Relaxed structures: ZnS0.25Te0.75/Hg0.1875Cd0.5Mg0.3125S0.5Se0.5 on InP(001)

Each layer is strained to the substrate's lattice, and an alloy is one quasirandom cell.

A superlattice of the two layers (Cd13Hg4Mg7S18Se12Te18Zn24), relaxed in r2SCAN:
96
Lattice="8.3226 0 0 0 8.3226 0 0 0 35.7699" pbc="T T T"
Zn 0.014 4.187 0.609
Zn 4.17 4.206 0.636
Zn 0.151 8.297 0.764
Zn 4.013 8.28 0.784
S 2.058 0.003 2.172
Te 6.272 4.134 2.18
Te 2.07 4.16 2.176
Te 6.263 8.321 2.177
Zn 2.06 6.398 3.549
Zn 1.945 1.932 3.607
Zn 6.256 6.229 3.698
Zn 6.399 2.056 3.767
S 0.042 2.048 5.084
Te 4.136 2.053 5.092
Te 0.037 6.256 5.201
Te 4.125 6.258 5.178
Zn 0.024 3.949 6.529
Zn 0.019 0.199 6.557
Zn 4.175 0.036 6.708
Zn 4.139 4.117 6.675
Te 2.057 0.076 8.192
Te 6.289 0.086 8.192
Te 2.044 4.05 8.194
Te 6.273 4.073 8.19
Zn 2.058 6.224 9.585
Zn 6.267 6.255 9.628
Zn 2.08 2.058 9.9
Zn 6.226 2.056 9.915
S 0.023 2.031 11.14
S 4.126 2.044 11.152
Te 0.026 6.255 11.175
Te 4.138 6.257 11.162
Zn 0.021 3.964 12.453
Zn 4.138 3.964 12.504
Zn 0.141 0.161 12.592
Zn 4.008 0.184 12.615
S 2.055 0.12 14.007
Te 6.251 0.086 14.014
Te 6.269 4.042 14.017
Te 2.051 4.087 14.058
Zn 2.058 6.443 15.277
Zn 6.213 6.22 15.409
Zn 1.939 1.932 15.584
Zn 6.432 2.058 15.719
Te 4.104 6.244 16.907
Te 0.002 6.391 16.909
S 0.045 2.007 17.031
Te 4.156 2.064 17.023
Hg 0.072 4.176 18.526
Mg 8.253 0.185 18.68
Cd 4.136 4.186 18.8
Cd 4.236 8.279 18.79
S 2.036 4.155 20.214
S 6.297 4.229 20.151
Se 1.997 8.31 20.168
S 6.346 8.269 20.19
Cd 6.261 2.112 21.553
Mg 6.235 6.229 21.58
Cd 2.055 2.118 21.713
Cd 2.068 6.184 21.748
S 4.262 6.227 23.058
Se 4.21 2.11 23.195
Se 8.209 6.291 23.208
Se 8.267 2.027 23.263
Cd 4.227 8.225 24.641
Cd 4.266 4.277 24.7
Hg 8.241 4.17 24.815
Mg 8.283 8.3 24.767
Se 2.076 0.003 26.175
Se 2.131 4.195 26.258
Se 6.269 8.306 26.315
S 6.19 4.194 26.368
Mg 6.176 2.148 27.693
Cd 2.123 2.071 27.816
Mg 6.243 6.191 27.76
Hg 2.035 6.291 27.893
Se 8.219 2.038 29.244
S 4.259 2.109 29.193
S 4.261 6.225 29.181
S 8.19 6.288 29.247
Cd 4.29 -0.001 30.604
Cd 4.213 4.175 30.679
Mg 8.212 8.245 30.696
Hg 8.234 4.216 30.789
Se 2.068 8.282 32.015
S 2.114 4.197 32.11
S 6.279 8.224 32.189
S 6.168 4.23 32.324
Cd 2.087 2.105 33.521
Cd 6.236 2.015 33.613
Cd 2.175 6.214 33.648
Mg 6.149 6.282 33.685
Se 8.303 6.282 35.103
Se 0.04 2.044 35.162
Se 4.122 2.04 35.184
S 4.191 6.279 35.211
